Relaxed structures from a DFT study of PF3 adsorbed on Si-terminated tetragonal MoSi2(112) precovered with 15.7 Si per nm²

They can include metastable forms and reference structures, such as a clean host or a free molecule. Learned potentials proposed many of the starting structures, and made any amorphous part.

A slab (F3Mo32PSi106), relaxed in rev-vdW-DF2 with the first 64 atoms held:
142
Lattice="12.8556 0 0 -0.0108 12.8556 0 0 0 27.5" pbc="T T F"
Si 0.033 0.033 6
Si 6.461 0.033 6
Si 3.244 3.247 6
Si 9.672 3.247 6
Si 0.028 6.461 6
Si 6.456 6.461 6
Si 3.239 9.675 6
Si 9.667 9.675 6
Si 4.03 0.817 6.673
Si 10.458 0.817 6.673
Si 0.814 4.031 6.673
Si 7.242 4.031 6.673
Si 4.025 7.245 6.673
Si 10.453 7.245 6.673
Si 0.808 10.459 6.673
Si 7.236 10.459 6.673
Mo 1.63 1.631 7.321
Mo 8.058 1.631 7.321
Mo 4.841 4.845 7.321
Mo 11.269 4.845 7.321
Mo 1.624 8.059 7.321
Mo 8.052 8.059 7.321
Mo 4.836 11.273 7.321
Mo 11.263 11.273 7.321
Si 5.657 2.445 7.968
Si 12.085 2.445 7.968
Si 2.44 5.659 7.968
Si 8.868 5.659 7.968
Si 5.652 8.873 7.968
Si 12.079 8.873 7.968
Si 2.435 12.087 7.968
Si 8.863 12.087 7.968
Si 0.015 0.015 8.641
Si 6.443 0.015 8.641
Si 3.226 3.229 8.641
Si 9.654 3.229 8.641
Si 0.01 6.443 8.641
Si 6.438 6.443 8.641
Si 3.221 9.657 8.641
Si 9.649 9.657 8.641
Mo 4.042 0.829 9.289
Mo 10.47 0.829 9.289
Mo 0.826 4.043 9.289
Mo 7.253 4.043 9.289
Mo 4.037 7.257 9.289
Mo 10.465 7.257 9.289
Mo 0.82 10.471 9.289
Mo 7.248 10.471 9.289
Si 1.642 1.643 9.937
Si 8.069 1.643 9.937
Si 4.853 4.857 9.937
Si 11.281 4.857 9.937
Si 1.636 8.071 9.937
Si 8.064 8.071 9.937
Si 4.847 11.285 9.937
Si 11.275 11.285 9.937
Si 5.639 2.427 10.609
Si 12.066 2.427 10.609
Si 2.422 5.641 10.609
Si 8.85 5.641 10.609
Si 5.633 8.855 10.609
Si 12.061 8.855 10.609
Si 2.417 12.069 10.609
Si 8.845 12.069 10.609
Mo 6.466 6.448 11.208
Mo 0.047 0.021 11.287
Mo 6.436 0.021 11.29
Mo 3.238 3.235 11.27
Mo 9.664 3.235 11.299
Mo -0.004 6.461 11.324
Mo 3.224 9.671 11.3
Mo 9.664 9.671 11.325
Si 4.038 0.837 11.888
Si 10.454 0.833 11.917
Si 0.822 4.003 11.863
Si 7.27 4.056 11.863
Si 4.046 7.239 11.882
Si 10.472 7.263 11.912
Si 0.838 10.462 11.925
Si 7.248 10.45 11.87
Si 4.781 4.836 12.532
Si 1.635 8.024 12.541
Si 8.024 8.005 12.455
Si 8.016 1.618 12.56
Si 11.267 4.812 12.633
Si 4.849 11.209 12.61
Si 11.268 11.274 12.617
Si 1.682 1.657 12.654
Mo 2.361 5.609 13.144
Mo 5.662 2.46 13.229
Mo 5.67 8.773 13.189
Mo 8.743 12.078 13.246
Mo 12.079 2.363 13.272
Mo 8.895 5.675 13.289
Mo 12.102 8.907 13.359
Mo 2.47 12.056 13.386
Si 6.353 0.043 13.848
Si 0.13 0.052 13.807
Si 9.561 3.217 13.823
Si 12.821 6.531 13.934
Si 3.312 9.546 13.864
Si 3.144 3.331 14.024
Si 9.577 9.757 13.97
Si 6.572 4.942 14.194
Si 4.598 6.644 14.308
Si 0.638 4.241 14.416
Si 4.003 0.938 14.469
Si 7.074 10.437 14.48
Si 10.725 0.086 14.589
Si 10.362 7.309 14.591
Si 7.41 7.407 14.701
Si 0.542 10.655 14.846
Si 7.495 2.485 15.033
Si 1.448 8.325 15.066
Si 8.092 0.278 15.626
Si 4.719 3.171 15.745
Si 9.806 4.802 15.681
Si 2.315 6.153 15.684
Si 5.036 8.989 15.71
Si 0.466 2.331 15.784
Si 10.935 2.538 15.777
Si 3.505 11.001 15.815
Si 2.037 0.421 15.918
Si 11.039 9.783 15.879
Si 11.909 5.806 16.21
Si 5.701 12.328 16.229
Si 8.651 8.819 16.266
Si 5.833 5.175 16.469
Si 4.276 6.97 16.815
Si 11.22 11.998 16.767
Si 7.874 4.074 16.859
Si 6.733 10.236 16.892
Si 4.16 1.163 16.97
Si 0.914 4.53 16.971
Si 0.633 11.724 17.033
Si 10.642 7.743 17.057
Si 1.857 9.724 17.107
Si 9.769 0.947 17.152
F 7.17 1.667 18.36
P 8.628 2.544 18.443
F 10.083 3.405 18.667
F 8.425 2.605 20.021

A slab (F3Mo32PSi106), relaxed in rev-vdW-DF2 with the first 64 atoms held:
142
Lattice="12.8556 0 0 -0.0108 12.8556 0 0 0 27.5" pbc="T T F"
Si 0.033 0.033 6
Si 6.461 0.033 6
Si 3.244 3.247 6
Si 9.672 3.247 6
Si 0.028 6.461 6
Si 6.456 6.461 6
Si 3.239 9.675 6
Si 9.667 9.675 6
Si 4.03 0.817 6.673
Si 10.458 0.817 6.673
Si 0.814 4.031 6.673
Si 7.242 4.031 6.673
Si 4.025 7.245 6.673
Si 10.453 7.245 6.673
Si 0.808 10.459 6.673
Si 7.236 10.459 6.673
Mo 1.63 1.631 7.321
Mo 8.058 1.631 7.321
Mo 4.841 4.845 7.321
Mo 11.269 4.845 7.321
Mo 1.624 8.059 7.321
Mo 8.052 8.059 7.321
Mo 4.836 11.273 7.321
Mo 11.263 11.273 7.321
Si 5.657 2.445 7.968
Si 12.085 2.445 7.968
Si 2.44 5.659 7.968
Si 8.868 5.659 7.968
Si 5.652 8.873 7.968
Si 12.079 8.873 7.968
Si 2.435 12.087 7.968
Si 8.863 12.087 7.968
Si 0.015 0.015 8.641
Si 6.443 0.015 8.641
Si 3.226 3.229 8.641
Si 9.654 3.229 8.641
Si 0.01 6.443 8.641
Si 6.438 6.443 8.641
Si 3.221 9.657 8.641
Si 9.649 9.657 8.641
Mo 4.042 0.829 9.289
Mo 10.47 0.829 9.289
Mo 0.826 4.043 9.289
Mo 7.253 4.043 9.289
Mo 4.037 7.257 9.289
Mo 10.465 7.257 9.289
Mo 0.82 10.471 9.289
Mo 7.248 10.471 9.289
Si 1.642 1.643 9.937
Si 8.069 1.643 9.937
Si 4.853 4.857 9.937
Si 11.281 4.857 9.937
Si 1.636 8.071 9.937
Si 8.064 8.071 9.937
Si 4.847 11.285 9.937
Si 11.275 11.285 9.937
Si 5.639 2.427 10.609
Si 12.066 2.427 10.609
Si 2.422 5.641 10.609
Si 8.85 5.641 10.609
Si 5.633 8.855 10.609
Si 12.061 8.855 10.609
Si 2.417 12.069 10.609
Si 8.845 12.069 10.609
Mo 6.464 6.446 11.211
Mo 0.047 0.022 11.289
Mo 6.436 0.019 11.291
Mo 3.237 3.236 11.273
Mo 9.664 3.235 11.293
Mo -0.003 6.46 11.319
Mo 3.224 9.671 11.3
Mo 9.662 9.671 11.327
Si 4.035 0.836 11.889
Si 10.456 0.832 11.925
Si 0.821 4.003 11.862
Si 7.274 4.05 11.854
Si 4.046 7.24 11.88
Si 10.47 7.265 11.91
Si 7.248 10.45 11.873
Si 0.839 10.465 11.926
Si 4.778 4.839 12.527
Si 1.636 8.022 12.539
Si 8.02 8.002 12.469
Si 8.019 1.619 12.561
Si 11.268 4.814 12.633
Si 4.848 11.209 12.614
Si 11.266 11.278 12.62
Si 1.676 1.657 12.656
Mo 2.369 5.608 13.146
Mo 5.659 2.46 13.22
Mo 5.666 8.767 13.191
Mo 12.079 2.381 13.264
Mo 8.896 5.674 13.28
Mo 8.747 12.08 13.25
Mo 12.103 8.908 13.352
Mo 2.467 12.064 13.391
Si 0.106 0.057 13.817
Si 9.562 3.221 13.82
Si 6.355 0.044 13.854
Si 12.823 6.534 13.922
Si 3.306 9.548 13.865
Si 3.143 3.322 14.011
Si 9.576 9.761 13.971
Si 6.591 4.911 14.168
Si 4.59 6.645 14.317
Si 0.633 4.247 14.414
Si 4.011 0.935 14.478
Si 7.071 10.436 14.479
Si 10.697 0.103 14.644
Si 10.366 7.301 14.588
Si 7.379 7.368 14.716
Si 0.527 10.656 14.816
Si 7.477 2.487 15.034
Si 1.44 8.335 15.07
Si 8.079 0.287 15.643
Si 4.741 3.195 15.728
Si 9.769 4.78 15.7
Si 2.297 6.161 15.685
Si 5.021 8.999 15.71
Si 0.434 2.337 15.782
Si 10.897 2.522 15.78
Si 3.491 11.008 15.816
Si 2.008 0.432 15.915
Si 11.035 9.782 15.878
Si 11.88 5.802 16.195
Si 8.643 8.805 16.245
Si 5.683 12.329 16.234
Si 5.842 5.242 16.427
Si 4.25 6.988 16.822
Si 11.159 11.958 16.822
Si 7.817 4.024 16.893
Si 6.732 10.234 16.888
Si 4.147 1.185 16.961
Si 0.893 4.544 16.967
Si 0.588 11.715 16.996
Si 10.634 7.745 17.054
Si 1.84 9.738 17.108
Si 9.732 0.947 17.211
P 8.229 2.31 18.702
F 6.791 2.735 19.306
F 8.197 0.98 19.644
F 9.208 3.157 19.621

A slab (F3Mo32PSi106), relaxed in rev-vdW-DF2 with the first 64 atoms held:
142
Lattice="12.8556 0 0 -0.0108 12.8556 0 0 0 27.5" pbc="T T F"
Si 0.033 0.033 6
Si 6.461 0.033 6
Si 3.244 3.247 6
Si 9.672 3.247 6
Si 0.028 6.461 6
Si 6.456 6.461 6
Si 3.239 9.675 6
Si 9.667 9.675 6
Si 4.03 0.817 6.673
Si 10.458 0.817 6.673
Si 0.814 4.031 6.673
Si 7.242 4.031 6.673
Si 4.025 7.245 6.673
Si 10.453 7.245 6.673
Si 0.808 10.459 6.673
Si 7.236 10.459 6.673
Mo 1.63 1.631 7.321
Mo 8.058 1.631 7.321
Mo 4.841 4.845 7.321
Mo 11.269 4.845 7.321
Mo 1.624 8.059 7.321
Mo 8.052 8.059 7.321
Mo 4.836 11.273 7.321
Mo 11.263 11.273 7.321
Si 5.657 2.445 7.968
Si 12.085 2.445 7.968
Si 2.44 5.659 7.968
Si 8.868 5.659 7.968
Si 5.652 8.873 7.968
Si 12.079 8.873 7.968
Si 2.435 12.087 7.968
Si 8.863 12.087 7.968
Si 0.015 0.015 8.641
Si 6.443 0.015 8.641
Si 3.226 3.229 8.641
Si 9.654 3.229 8.641
Si 0.01 6.443 8.641
Si 6.438 6.443 8.641
Si 3.221 9.657 8.641
Si 9.649 9.657 8.641
Mo 4.042 0.829 9.289
Mo 10.47 0.829 9.289
Mo 0.826 4.043 9.289
Mo 7.253 4.043 9.289
Mo 4.037 7.257 9.289
Mo 10.465 7.257 9.289
Mo 0.82 10.471 9.289
Mo 7.248 10.471 9.289
Si 1.642 1.643 9.937
Si 8.069 1.643 9.937
Si 4.853 4.857 9.937
Si 11.281 4.857 9.937
Si 1.636 8.071 9.937
Si 8.064 8.071 9.937
Si 4.847 11.285 9.937
Si 11.275 11.285 9.937
Si 5.639 2.427 10.609
Si 12.066 2.427 10.609
Si 2.422 5.641 10.609
Si 8.85 5.641 10.609
Si 5.633 8.855 10.609
Si 12.061 8.855 10.609
Si 2.417 12.069 10.609
Si 8.845 12.069 10.609
Mo 6.464 6.448 11.208
Mo 0.048 0.023 11.287
Mo 6.436 0.019 11.289
Mo 3.237 3.236 11.272
Mo 9.664 3.235 11.297
Mo -0.003 6.46 11.322
Mo 3.223 9.672 11.299
Mo 9.662 9.671 11.327
Si 4.036 0.836 11.888
Si 10.455 0.832 11.922
Si 0.822 4.004 11.864
Si 7.27 4.056 11.859
Si 4.046 7.239 11.882
Si 10.47 7.264 11.911
Si 7.247 10.449 11.871
Si 0.838 10.464 11.925
Si 4.786 4.837 12.533
Si 1.635 8.023 12.542
Si 8.019 8.002 12.467
Si 8.016 1.616 12.553
Si 11.268 4.814 12.637
Si 4.847 11.21 12.612
Si 11.267 11.279 12.619
Si 1.678 1.656 12.653
Mo 2.367 5.609 13.147
Mo 5.659 2.455 13.217
Mo 5.665 8.769 13.191
Mo 8.744 12.079 13.244
Mo 12.08 2.369 13.272
Mo 8.893 5.674 13.286
Mo 12.101 8.906 13.349
Mo 2.471 12.062 13.385
Si 0.117 0.05 13.812
Si 9.557 3.221 13.821
Si 6.353 0.045 13.851
Si 12.818 6.533 13.929
Si 3.306 9.55 13.864
Si 3.147 3.332 14.021
Si 9.58 9.762 13.976
Si 6.596 4.906 14.197
Si 4.604 6.644 14.322
Si 0.64 4.243 14.416
Si 4 0.944 14.472
Si 7.071 10.437 14.476
Si 10.702 0.085 14.624
Si 10.353 7.324 14.584
Si 7.367 7.37 14.71
Si 0.518 10.658 14.822
Si 7.479 2.47 15.023
Si 1.438 8.338 15.068
Si 8.08 0.278 15.64
Si 4.726 3.188 15.743
Si 9.8 4.796 15.684
Si 2.299 6.165 15.682
Si 5.018 9.003 15.708
Si 0.449 2.334 15.783
Si 10.912 2.526 15.773
Si 3.487 11.011 15.812
Si 2.015 0.422 15.916
Si 11.023 9.82 15.899
Si 11.895 5.824 16.209
Si 8.635 8.807 16.241
Si 5.686 12.327 16.227
Si 5.824 5.236 16.455
Si 7.831 4.057 16.829
Si 4.246 6.998 16.827
Si 11.141 12.021 16.818
Si 6.728 10.235 16.888
Si 4.148 1.176 16.964
Si 0.899 4.541 16.967
Si 0.569 11.73 16.996
Si 10.634 7.763 17.051
Si 1.824 9.751 17.1
Si 9.701 1.008 17.21
P 8.538 2.674 18.715
F 7.555 1.534 19.25
F 9.851 2.67 19.64
F 7.856 3.782 19.7
